Relaxed structures from a DFT study of ZrBr4 (P2/c)

They can include metastable forms and reference structures, such as a clean host or a free molecule. Learned potentials proposed many of the starting structures, and made any amorphous part.

A crystal (ZrBr4), relaxed in rev-vdW-DF2:
{"group": "P2/c", "cell": {"a": 6.72, "b": 7.86, "c": 6.565, "beta": 108.44}, "sites": [["Br", "4g", 0.2327, 0.1108, 0.9944], ["Br", "4g", 0.2562, 0.365, 0.4831], ["Zr", "2e", 0, 0.1619, 0.25]]}
